Relaxed structures from a DFT study of the reaction CO* → C* + O* on Rh(111) precovered with 4.0 CHC per nm²

They can include metastable forms and reference structures, such as a clean host or a free molecule. Learned potentials proposed many of the starting structures, and made any amorphous part.

A slab (C8H4Rh64), relaxed in rev-vdW-DF2 with the first 32 atoms held:
76
Lattice="10.7803 0 0 -5.3901 9.336 0 0 0 22.5" pbc="T T F"
Rh 0 1.556 6
Rh 2.695 1.556 6
Rh 5.39 1.556 6
Rh 8.085 1.556 6
Rh -1.347 3.89 6
Rh 1.347 3.89 6
Rh 4.043 3.89 6
Rh 6.738 3.89 6
Rh -2.695 6.224 6
Rh 0 6.224 6
Rh 2.695 6.224 6
Rh 5.39 6.224 6
Rh -4.043 8.558 6
Rh -1.348 8.558 6
Rh 1.348 8.558 6
Rh 4.043 8.558 6
Rh 1.347 0.778 8.2
Rh 4.043 0.778 8.2
Rh 6.738 0.778 8.2
Rh 9.433 0.778 8.2
Rh 0 3.112 8.2
Rh 2.695 3.112 8.2
Rh 5.39 3.112 8.2
Rh 8.085 3.112 8.2
Rh -1.347 5.446 8.2
Rh 1.347 5.446 8.2
Rh 4.043 5.446 8.2
Rh 6.738 5.446 8.2
Rh -2.695 7.78 8.2
Rh 0 7.78 8.2
Rh 2.695 7.78 8.2
Rh 5.39 7.78 8.2
Rh 2.701 0 10.348
Rh 5.383 0.004 10.35
Rh 4.04 2.325 10.347
Rh -4.027 6.993 10.349
Rh -0.003 0.005 10.352
Rh 8.098 0.007 10.359
Rh 6.713 2.316 10.385
Rh -1.349 2.353 10.369
Rh 1.35 2.359 10.36
Rh -2.696 4.681 10.374
Rh 0.006 4.679 10.391
Rh 2.679 4.664 10.379
Rh 5.401 4.664 10.378
Rh -1.348 6.994 10.394
Rh 1.327 6.998 10.395
Rh 4.036 7.005 10.353
Rh 2.599 1.538 12.534
Rh 8.092 1.545 12.537
Rh -0.032 1.567 12.526
Rh 6.704 3.823 12.528
Rh 4.037 3.962 12.54
Rh 2.714 6.251 12.534
Rh -1.421 8.559 12.523
Rh 1.465 8.574 12.537
Rh -1.44 3.818 12.566
Rh 5.335 6.173 12.562
Rh -4.056 8.645 12.565
Rh 4.072 8.566 12.638
Rh -2.696 6.184 12.856
Rh 0.028 6.363 12.867
Rh 5.315 1.551 13.009
Rh 1.4 3.87 12.992
C 6.639 7.051 13.808
C -0.036 9.077 13.83
C 3.744 2.446 13.863
C -0.153 4.579 13.883
C 5.479 7.753 14.12
C -1.292 5.28 14.248
C 2.978 3.515 14.318
C 0.519 7.878 14.257
H 5.091 8.001 15.114
H 0.91 7.585 15.236
H 2.996 4.021 15.287
H -1.643 5.473 15.267
